Relaxed crystal structures

V2O5 (P21/c), relaxed in r2SCANh:
{"group": "P2_1/c", "cell": {"a": 7.559, "b": 7.301, "c": 8.029, "beta": 122.13}, "sites": [["V", "4e", 0.2463, 0.2198, 0.0529], ["V", "4e", 0.2488, 0.8759, 0.7546], ["O", "4e", 0.2455, 0.1494, 0.236], ["O", "4e", 0.2542, 0.001, 0.9353], ["O", "4e", 0.2385, 0.0244, 0.5891], ["O", "4e", 0.528, 0.2509, 0.1465], ["O", "4e", 0.9654, 0.2375, 0.8565]]}
